Relaxed structures from a DFT study of O on Si's site at the coherent twin boundary on (111) in SiC (F-43m)

They can include metastable forms and reference structures, such as a clean host or a free molecule. Learned potentials proposed many of the starting structures, and made any amorphous part.

A guest at one site (C168OSi167), relaxed in r2SCAN:
336
Lattice="9.2414 -5.3355 0 0 10.671 0 0 0 35.2273" pbc="T T T"
Si 4.648 -2.683 -0.003
Si 7.742 -2.689 0.022
Si 0.028 -0.009 0.001
Si 6.19 -0.013 -0.003
Si 1.564 2.651 0.001
C 4.651 -2.683 1.883
C 7.758 -2.698 1.937
C 0.033 -0.014 1.895
C 3.109 -0.015 1.87
C 6.191 -0.015 1.883
C 1.571 2.65 1.895
C 4.663 2.661 1.856
C 7.731 2.66 1.879
C 0.024 5.32 1.882
C 3.104 5.317 1.879
C 6.188 5.326 1.882
C 1.569 7.973 1.856
Si 6.191 -3.572 2.52
Si 4.646 -0.901 2.505
Si 7.731 -0.904 2.52
Si 3.12 1.766 2.484
Si 6.191 1.769 2.503
Si 1.563 4.433 2.514
Si 4.647 4.434 2.505
Si 7.726 4.437 2.514
Si 0.026 7.101 2.505
Si 3.106 7.096 2.503
Si 1.572 9.757 2.484
Si 0.079 1.735 2.586
C 3.304 1.892 4.301
C 1.556 9.535 4.301
C 6.177 -3.559 4.403
C 4.639 -0.897 4.391
C 7.713 -0.899 4.403
C 6.197 1.773 4.39
C 1.55 4.443 4.402
C 7.711 4.443 4.402
C 4.645 4.455 4.393
C 0.007 7.092 4.393
C 3.105 7.089 4.39
C 0.031 1.763 4.566
Si 6.171 -1.782 5.024
Si 4.651 0.881 5.01
Si 7.715 0.882 5.023
Si 9.24 3.543 5.02
Si 3.094 3.569 5.02
Si 6.169 3.551 5.02
Si 1.551 6.224 5.02
Si 4.636 6.22 5.023
Si 3.105 8.874 5.01
Si 0.011 3.584 5.06
Si 7.685 6.206 5.06
O 1.217 1.078 5.296
C 1.4 0.972 6.83
C 3.06 -1.762 6.89
C 6.145 -1.767 6.909
C 9.214 -1.737 6.931
C 4.598 0.903 6.89
C 7.68 0.904 6.911
C 3.062 3.573 6.904
C 6.141 3.567 6.908
C 9.221 3.568 6.904
C 1.524 6.241 6.908
C 4.599 6.239 6.911
C 7.654 6.231 6.931
Si 3.024 0.035 7.447
Si 7.678 -2.652 7.549
Si 4.601 -2.649 7.537
Si 6.137 0.011 7.537
Si 1.508 2.72 7.54
Si 4.598 2.679 7.531
Si 7.679 2.68 7.539
Si 9.182 5.341 7.54
Si 3.061 5.352 7.539
Si 1.521 8.02 7.531
Si 9.219 0.031 7.551
Si 6.125 5.343 7.551
C 9.216 -5.321 9.429
C 7.679 -2.652 9.438
C 4.597 -2.649 9.428
C 3.031 0.031 9.373
C 6.135 0.015 9.428
C 9.218 0.021 9.439
C 1.517 2.686 9.429
C 4.599 2.684 9.424
C 7.679 2.683 9.432
C 6.134 5.349 9.439
C 3.058 5.351 9.432
C 1.517 8.018 9.424
Si 3.052 -1.753 10.034
Si 1.511 0.908 10.047
Si 4.586 0.905 10.034
Si 7.675 -4.432 10.059
Si 6.137 -1.762 10.057
Si 9.218 -1.76 10.059
Si 7.676 0.906 10.059
Si 3.06 3.573 10.055
Si 6.138 3.57 10.058
Si 9.22 3.57 10.055
Si 1.519 6.242 10.058
Si 4.596 6.242 10.059
C 7.681 -4.434 11.944
C 3.06 -1.757 11.928
C 6.141 -1.765 11.943
C 9.223 -1.764 11.944
C 1.52 0.903 11.936
C 4.594 0.9 11.928
C 7.679 0.902 11.944
C 3.061 3.571 11.941
C 6.14 3.569 11.944
C 9.222 3.57 11.941
C 1.521 6.24 11.944
C 4.6 6.241 11.944
Si 6.142 -3.543 12.572
Si 9.223 -3.544 12.57
Si 1.521 -0.875 12.566
Si 4.6 -0.875 12.565
Si 7.682 -0.876 12.572
Si 3.06 1.791 12.566
Si 6.137 1.789 12.566
Si 9.221 1.792 12.571
Si 1.522 4.461 12.571
Si 4.601 4.46 12.571
Si 7.682 4.458 12.571
Si 3.061 7.133 12.566
C 6.146 -3.546 14.459
C 9.227 -3.546 14.457
C 1.525 -0.878 14.455
C 4.605 -0.878 14.454
C 7.686 -0.879 14.459
C 3.065 1.789 14.455
C 6.143 1.788 14.455
C 9.226 1.789 14.458
C 1.526 4.458 14.458
C 4.605 4.458 14.458
C 7.686 4.456 14.458
C 3.065 7.128 14.455
Si 9.227 -5.325 15.085
Si 4.606 -2.656 15.085
Si 7.687 -2.658 15.086
Si 3.066 0.011 15.084
Si 6.146 0.01 15.085
Si 9.227 0.011 15.086
Si 1.526 2.678 15.085
Si 4.605 2.678 15.085
Si 7.685 2.677 15.085
Si 3.066 5.348 15.085
Si 6.147 5.346 15.086
Si 1.525 8.015 15.085
C 9.231 -5.328 16.973
C 4.611 -2.659 16.973
C 7.691 -2.66 16.974
C 3.07 0.008 16.972
C 6.15 0.008 16.973
C 9.231 0.008 16.974
C 1.53 2.676 16.973
C 4.61 2.676 16.973
C 7.69 2.675 16.973
C 3.07 5.345 16.973
C 6.151 5.344 16.974
C 1.53 8.012 16.973
Si 7.692 -4.439 17.602
Si 3.071 -1.771 17.601
Si 6.152 -1.771 17.602
Si 9.232 -1.771 17.602
Si 1.531 0.897 17.601
Si 4.611 0.897 17.601
Si 7.692 0.896 17.602
Si 3.071 3.565 17.601
Si 6.151 3.564 17.602
Si 9.232 3.564 17.601
Si 1.531 6.233 17.602
Si 4.612 6.233 17.602
C 7.696 -4.441 19.489
C 3.076 -1.773 19.489
C 6.156 -1.773 19.489
C 9.237 -1.774 19.489
C 1.535 0.894 19.489
C 4.616 0.894 19.489
C 7.696 0.894 19.489
C 3.076 3.562 19.489
C 6.156 3.562 19.489
C 9.236 3.562 19.489
C 1.535 6.23 19.489
C 4.616 6.23 19.489
Si 6.157 -3.552 20.118
Si 9.237 -3.553 20.118
Si 1.536 -0.885 20.118
Si 4.617 -0.885 20.118
Si 7.697 -0.885 20.118
Si 3.076 1.783 20.118
Si 6.157 1.783 20.118
Si 9.237 1.783 20.118
Si 1.536 4.451 20.118
Si 4.617 4.451 20.118
Si 7.697 4.451 20.118
Si 3.076 7.119 20.118
C 6.161 -3.555 22.006
C 1.541 -0.887 22.005
C 4.621 -0.887 22.005
C 7.702 -0.887 22.006
C 0 1.78 22.006
C 3.081 1.781 22.005
C 6.161 1.78 22.006
C 1.541 4.448 22.006
C 4.621 4.448 22.005
C 7.702 4.448 22.006
C 0 7.116 22.005
C 3.081 7.116 22.006
Si 4.622 -2.666 22.634
Si 7.702 -2.666 22.634
Si 0.001 0.002 22.634
Si 3.082 0.001 22.634
Si 6.162 0.001 22.634
Si 1.541 2.669 22.634
Si 4.622 2.669 22.634
Si 7.702 2.669 22.634
Si 0.001 5.337 22.634
Si 3.082 5.337 22.634
Si 6.162 5.337 22.634
Si 1.541 8.005 22.634
C 4.626 -2.669 24.521
C 7.707 -2.669 24.521
C 0.006 -0.001 24.521
C 3.086 -0.001 24.521
C 6.167 -0.001 24.521
C 1.546 2.667 24.521
C 4.626 2.667 24.521
C 7.707 2.667 24.521
C 0.006 5.334 24.521
C 3.086 5.334 24.521
C 6.167 5.335 24.521
C 1.546 8.002 24.521
Si 7.708 -4.448 25.154
Si 3.087 -1.78 25.154
Si 6.168 -1.78 25.154
Si 1.547 0.888 25.154
Si 4.627 0.888 25.154
Si 7.708 0.888 25.154
Si 0.007 3.555 25.154
Si 3.087 3.555 25.154
Si 6.167 3.556 25.154
Si 1.547 6.223 25.154
Si 4.627 6.223 25.154
Si 0.007 8.891 25.154
C 7.713 -4.45 27.047
C 3.092 -1.783 27.047
C 6.172 -1.783 27.047
C 1.552 0.885 27.047
C 4.632 0.885 27.047
C 7.712 0.885 27.047
C 0.011 3.553 27.047
C 3.092 3.552 27.046
C 6.172 3.553 27.047
C 1.551 6.22 27.047
C 4.632 6.22 27.047
C 0.011 8.888 27.046
Si 4.633 -2.673 27.674
Si 7.713 -2.673 27.674
Si 0.012 -0.005 27.673
Si 3.093 -0.005 27.674
Si 6.173 -0.005 27.674
Si 1.552 2.663 27.673
Si 4.633 2.663 27.673
Si 7.713 2.663 27.673
Si 0.012 5.331 27.674
Si 3.092 5.33 27.673
Si 6.173 5.331 27.674
Si 1.552 7.999 27.673
C 4.638 -2.676 29.561
C 7.718 -2.675 29.562
C 0.017 -0.007 29.56
C 3.099 -0.008 29.562
C 6.178 -0.008 29.561
C 1.557 2.659 29.56
C 4.637 2.66 29.56
C 7.718 2.661 29.56
C 0.016 5.328 29.561
C 3.096 5.328 29.56
C 6.177 5.329 29.561
C 1.557 7.996 29.56
Si 6.179 -3.565 30.192
Si 1.558 -0.897 30.189
Si 4.64 -0.898 30.191
Si 7.719 -0.897 30.192
Si 0.017 1.771 30.19
Si 3.098 1.77 30.189
Si 6.179 1.771 30.189
Si 1.557 4.437 30.189
Si 4.637 4.438 30.189
Si 7.719 4.44 30.189
Si 0.017 7.107 30.189
Si 3.098 7.106 30.189
C 6.183 -3.568 32.081
C 1.563 -0.899 32.077
C 4.647 -0.902 32.08
C 7.724 -0.9 32.081
C 0.022 1.768 32.079
C 3.102 1.767 32.077
C 6.183 1.769 32.075
C 1.56 4.433 32.076
C 4.641 4.436 32.077
C 7.724 4.439 32.076
C 0.021 7.105 32.077
C 3.102 7.103 32.075
Si 7.725 -4.456 32.71
Si 3.105 -1.79 32.703
Si 6.188 -1.792 32.715
Si 1.563 0.879 32.706
Si 4.645 0.878 32.703
Si 7.724 0.88 32.706
Si 0.022 3.545 32.71
Si 3.101 3.545 32.705
Si 6.185 3.549 32.701
Si 1.562 6.211 32.701
Si 4.642 6.213 32.706
Si 0.023 8.884 32.705
C 7.729 -4.458 34.601
C 3.109 -1.793 34.588
C 6.197 -1.797 34.61
C 1.566 0.877 34.594
C 4.65 0.875 34.588
C 7.727 0.878 34.593
C 0.026 3.542 34.601
C 3.104 3.541 34.593
C 6.191 3.549 34.585
C 1.564 6.206 34.585
C 4.645 6.211 34.593
C 0.027 8.884 34.593
Si 3.109 -0.014 35.214
Si 4.653 2.658 35.208
Si 7.729 2.659 35.219
Si 0.025 5.322 35.222
Si 3.104 5.319 35.219
Si 6.187 5.324 35.222
Si 1.567 7.983 35.208

A guest at one site (C168OSi167), relaxed in r2SCAN:
336
Lattice="9.2414 -5.3355 0 0 10.671 0 0 0 35.2273" pbc="T T T"
Si 0.004 0.027 0.003
Si 3.076 0.027 0.003
Si 9.24 0.03 -0.002
Si 3.081 5.366 -0.002
Si 1.54 8.048 0.023
C 4.617 -2.64 1.883
C 7.687 -2.629 1.858
C 0.002 0.034 1.897
C 3.078 0.034 1.897
C 6.155 0.028 1.88
C 1.54 2.699 1.871
C 4.634 2.707 1.858
C 7.704 2.695 1.883
C 0 5.368 1.884
C 3.08 5.368 1.884
C 6.167 5.364 1.88
C 1.54 8.067 1.938
Si 6.16 -3.529 2.507
Si 9.234 -3.518 2.485
Si 4.618 -0.864 2.516
Si 7.696 -0.859 2.505
Si 3.087 1.817 2.485
Si 6.161 1.806 2.507
Si 1.54 4.473 2.507
Si 4.626 4.476 2.505
Si 7.704 4.471 2.516
Si 0 7.146 2.521
Si 3.08 7.146 2.521
Si 1.54 -0.8 2.588
C 9.033 -3.421 4.302
C 3.288 1.914 4.302
C 6.143 -3.541 4.395
C 4.62 -0.88 4.404
C 7.69 -0.856 4.391
C 6.179 1.794 4.395
C 1.54 4.465 4.393
C 4.632 4.479 4.391
C 7.701 4.455 4.404
C 0.005 7.127 4.405
C 3.076 7.128 4.405
C 1.54 -0.856 4.568
Si 6.164 -1.77 5.022
Si 9.236 -1.749 5.012
Si 4.636 0.894 5.021
Si 7.702 0.904 5.025
Si 3.086 3.586 5.012
Si 6.158 3.565 5.022
Si 1.54 6.234 5.025
Si 4.619 6.239 5.025
Si 7.686 6.229 5.021
Si 3.107 -1.784 5.061
Si 9.215 3.551 5.061
O 1.54 0.513 5.297
C 1.54 0.725 6.831
C 6.165 -1.802 6.91
C 4.623 0.864 6.906
C 7.701 0.862 6.912
C 0.002 3.53 6.891
C 3.079 3.53 6.891
C 6.157 3.533 6.91
C 9.221 3.512 6.933
C 1.54 6.204 6.91
C 4.621 6.198 6.912
C 7.699 6.2 6.906
C 3.101 8.847 6.933
Si 1.54 2.6 7.448
Si 7.704 -2.694 7.533
Si 3.108 -0.056 7.541
Si 6.164 -0.027 7.54
Si 4.618 2.641 7.533
Si 0.005 5.308 7.538
Si 3.076 5.308 7.538
Si 6.158 5.308 7.54
Si 9.214 5.28 7.541
Si 7.688 2.631 7.553
Si 1.54 7.974 7.55
Si 4.634 7.967 7.553
C 7.701 -2.696 9.426
C 3.083 -0.03 9.43
C 6.161 -0.028 9.433
C 1.54 2.608 9.374
C 4.622 2.639 9.426
C 7.697 2.636 9.441
C 0.002 5.304 9.429
C 3.078 5.304 9.429
C 6.161 5.307 9.433
C 9.24 5.305 9.43
C 1.54 7.975 9.439
C 4.625 7.972 9.441
Si 1.54 0.854 10.049
Si 0.006 3.518 10.035
Si 3.075 3.518 10.035
Si 6.163 -1.807 10.059
Si 4.622 0.863 10.057
Si 7.702 0.858 10.06
Si 6.159 3.529 10.059
Si 9.239 3.526 10.061
Si 1.54 6.194 10.059
Si 4.62 6.193 10.06
Si 7.7 6.198 10.057
Si 3.083 8.862 10.061
C 6.163 -1.804 11.945
C 1.54 0.863 11.937
C 4.621 0.864 11.943
C 7.703 0.862 11.945
C 0.006 3.527 11.929
C 3.075 3.527 11.929
C 6.159 3.531 11.945
C 9.24 3.532 11.946
C 1.54 6.199 11.945
C 4.619 6.198 11.945
C 7.701 6.2 11.943
C 3.082 8.868 11.946
Si 4.623 -0.913 12.573
Si 7.706 -0.916 12.568
Si 0.001 1.753 12.568
Si 3.079 1.753 12.568
Si 6.162 1.753 12.573
Si 1.54 4.42 12.566
Si 4.616 4.419 12.568
Si 7.7 4.422 12.573
Si 0 7.089 12.573
Si 3.08 7.089 12.573
Si 6.161 7.089 12.573
Si 1.54 9.758 12.571
C 4.622 -0.909 14.459
C 7.704 -0.911 14.456
C 0.001 1.759 14.456
C 3.08 1.759 14.456
C 6.161 1.758 14.459
C 1.54 4.425 14.456
C 4.618 4.425 14.456
C 7.7 4.427 14.459
C 0 7.094 14.46
C 3.08 7.094 14.46
C 6.161 7.094 14.459
C 1.54 9.763 14.459
Si 7.702 -2.688 15.086
Si 3.081 -0.019 15.087
Si 6.163 -0.02 15.086
Si 1.54 2.649 15.086
Si 4.62 2.648 15.086
Si 7.701 2.649 15.088
Si 0.001 5.316 15.086
Si 3.08 5.316 15.086
Si 6.159 5.316 15.086
Si 1.54 7.985 15.088
Si 4.621 7.984 15.088
Si 0 10.652 15.087
C 7.701 -2.682 16.974
C 3.081 -0.014 16.974
C 6.162 -0.014 16.974
C 1.54 2.654 16.974
C 4.621 2.653 16.974
C 7.701 2.654 16.975
C 0 5.321 16.974
C 3.08 5.321 16.974
C 6.16 5.321 16.974
C 1.54 7.99 16.975
C 4.621 7.989 16.975
C 0 10.657 16.974
Si 6.161 -1.792 17.603
Si 1.54 0.876 17.603
Si 4.621 0.876 17.603
Si 7.702 0.876 17.603
Si 0 3.544 17.603
Si 3.08 3.544 17.603
Si 6.161 3.544 17.603
Si 1.54 6.212 17.603
Si 4.62 6.212 17.603
Si 7.701 6.211 17.603
Si 0 8.88 17.603
Si 3.081 8.88 17.603
C 6.161 -1.787 19.491
C 1.54 0.881 19.49
C 4.621 0.881 19.49
C 7.701 0.881 19.491
C 0 3.549 19.49
C 3.08 3.549 19.49
C 6.161 3.549 19.491
C 1.54 6.217 19.491
C 4.62 6.217 19.491
C 7.701 6.217 19.49
C 0 8.885 19.491
C 3.081 8.885 19.491
Si 4.621 -0.896 20.119
Si 7.701 -0.896 20.119
Si 0 1.771 20.119
Si 3.081 1.771 20.119
Si 6.161 1.771 20.119
Si 1.54 4.439 20.119
Si 4.621 4.439 20.119
Si 7.701 4.439 20.119
Si 0 7.107 20.119
Si 3.08 7.107 20.119
Si 6.161 7.107 20.119
Si 1.54 9.775 20.119
C 4.621 -0.891 22.007
C 7.701 -0.891 22.007
C 0 1.776 22.007
C 3.08 1.776 22.007
C 6.161 1.776 22.007
C 1.54 4.444 22.007
C 4.621 4.444 22.007
C 7.701 4.444 22.007
C 0 7.112 22.007
C 3.08 7.112 22.007
C 6.161 7.112 22.007
C 1.54 9.78 22.007
Si 7.701 -2.669 22.635
Si 3.08 -0.001 22.635
Si 6.161 -0.001 22.635
Si 1.54 2.667 22.635
Si 4.621 2.667 22.635
Si 7.701 2.667 22.635
Si 0 5.335 22.635
Si 3.08 5.335 22.635
Si 6.161 5.334 22.635
Si 1.54 8.002 22.635
Si 4.621 8.002 22.635
Si 0 10.67 22.635
C 4.621 -2.664 24.522
C 7.701 -2.664 24.522
C 0 0.004 24.522
C 3.08 0.004 24.522
C 6.161 0.004 24.522
C 1.54 2.672 24.522
C 4.621 2.672 24.522
C 7.701 2.672 24.522
C 0 5.34 24.522
C 3.08 5.34 24.522
C 6.161 5.34 24.522
C 1.54 8.007 24.522
Si 7.701 -4.441 25.155
Si 3.08 -1.773 25.155
Si 6.161 -1.773 25.155
Si 1.54 0.895 25.155
Si 4.62 0.894 25.155
Si 7.701 0.894 25.155
Si 0 3.562 25.155
Si 3.08 3.562 25.155
Si 6.161 3.562 25.155
Si 1.54 6.23 25.155
Si 4.621 6.23 25.155
Si 0 8.898 25.155
C 7.701 -4.436 27.048
C 3.08 -1.768 27.049
C 6.161 -1.768 27.048
C 1.54 0.9 27.048
C 4.62 0.9 27.048
C 7.701 0.9 27.048
C 0 3.568 27.048
C 3.08 3.568 27.048
C 6.161 3.567 27.048
C 1.54 6.236 27.048
C 4.621 6.235 27.048
C 0 8.903 27.049
Si 4.62 -2.657 27.675
Si 7.701 -2.656 27.675
Si 0 0.012 27.675
Si 3.08 0.012 27.675
Si 6.16 0.011 27.675
Si 1.54 2.68 27.675
Si 4.621 2.679 27.675
Si 7.701 2.679 27.675
Si 0 5.347 27.675
Si 3.08 5.347 27.675
Si 6.161 5.347 27.675
Si 1.54 8.015 27.676
C 4.62 -2.652 29.563
C 7.701 -2.651 29.562
C 0.001 0.017 29.562
C 3.079 0.017 29.562
C 6.16 0.016 29.561
C 1.54 2.686 29.563
C 4.62 2.684 29.562
C 7.701 2.684 29.563
C 0 5.353 29.563
C 3.081 5.353 29.563
C 6.162 5.352 29.561
C 1.54 8.02 29.563
Si 6.161 -3.54 30.191
Si 1.54 -0.872 30.192
Si 4.619 -0.872 30.19
Si 7.7 -0.871 30.19
Si 0 1.797 30.191
Si 3.08 1.797 30.191
Si 6.16 1.795 30.191
Si 1.54 4.467 30.193
Si 4.621 4.464 30.19
Si 7.703 4.464 30.19
Si 0 7.132 30.193
Si 3.08 7.132 30.193
C 6.162 -3.536 32.078
C 1.54 -0.867 32.08
C 4.617 -0.867 32.077
C 7.7 -0.867 32.077
C 0.001 1.802 32.078
C 3.079 1.802 32.078
C 6.16 1.8 32.078
C 1.54 4.474 32.081
C 4.622 4.469 32.077
C 7.704 4.468 32.077
C 0 7.137 32.082
C 3.08 7.137 32.082
Si 7.703 -4.424 32.706
Si 3.079 -1.755 32.711
Si 6.158 -1.755 32.703
Si 1.54 0.912 32.707
Si 4.618 0.912 32.706
Si 7.7 0.912 32.707
Si 0 3.583 32.705
Si 3.08 3.583 32.705
Si 6.164 3.581 32.703
Si 4.622 6.248 32.707
Si 1.54 6.254 32.716
Si 0.002 8.916 32.711
C 7.705 -4.42 34.594
C 3.079 -1.75 34.602
C 6.155 -1.75 34.586
C 1.54 0.917 34.596
C 4.616 0.916 34.594
C 7.699 0.916 34.595
C -0.001 3.588 34.59
C 3.081 3.588 34.59
C 6.167 3.586 34.586
C 1.54 6.264 34.611
C 4.622 6.251 34.595
C 0.002 8.921 34.602
Si 4.62 -2.641 35.223
Si 7.695 -2.636 35.209
Si 6.157 0.027 35.221
Si 1.54 2.698 35.216
Si 4.626 2.7 35.209
Si 7.702 2.695 35.223
Si 6.165 5.362 35.221
